Relaxed structures: Im-3m V(100) on Fm-3m Fe3Al(100)

2 cells of V(100) on 1 of Fe3Al(100), with [011] along [011]; the film is strained by −3.4% and −3.4% in the plane and +3.4% along its normal. The learned potential PET-MAD placed the film on the substrate, for up to three pairs of terminations. DFT then relaxed up to 6 Å on each side of the interface, with the rest of the substrate held and the rest of the film rigid, and the same atoms of each slab alone.

The interface (Al4Fe12V16), relaxed in r2SCAN+rVV10:
32
Lattice="4.0691 0 0 0 4.0691 0 0 0 35.84" pbc="T T F"
Fe 0 0 6.873
Al 2.035 2.035 6.873
Fe 2.035 0 8.312
Fe 0 2.035 8.312
Al 0 0 9.75
Fe 2.035 2.035 9.75
Fe 2.035 0 11.189
Fe 0 2.035 11.189
Fe 0 0 12.628
Al 2.034 2.035 12.637
Fe 2.034 0 14.078
Fe 0 2.035 14.078
Al 0 0 15.515
Fe 2.034 2.035 15.486
Fe 2.034 0.001 16.987
Fe 0 2.035 16.987
V 4.068 0.001 18.346
V 2.034 2.036 18.349
V 2.034 0.002 19.919
V 4.068 2.036 19.919
V 4.068 0.003 21.451
V 2.034 2.037 21.455
V 2.033 0.003 22.957
V 4.068 2.038 22.957
V 4.067 0.003 24.504
V 2.032 2.037 24.504
V 2.03 0.001 26.073
V 4.065 2.036 26.073
V 2.03 2.032 27.604
V 4.064 4.067 27.604
V 4.059 2.028 29.019
V 2.024 4.063 29.019

The strained slab of Im-3m V(100) alone (V16), relaxed in r2SCAN+rVV10:
16
Lattice="4.0691 0 0 0 4.0691 0 0 0 24" pbc="T T F"
V 4.053 0.001 6.764
V 2.019 2.035 6.764
V 2.024 0.006 8.168
V 4.059 2.041 8.168
V 4.061 0.008 9.7
V 2.027 2.043 9.7
V 2.029 0.011 11.268
V 4.064 2.045 11.268
V 4.064 0.011 12.75
V 2.03 2.046 12.75
V 2.028 0.009 14.318
V 4.063 2.044 14.318
V 4.062 0.006 15.849
V 2.027 2.04 15.849
V 2.022 0.002 17.264
V 4.056 2.037 17.264
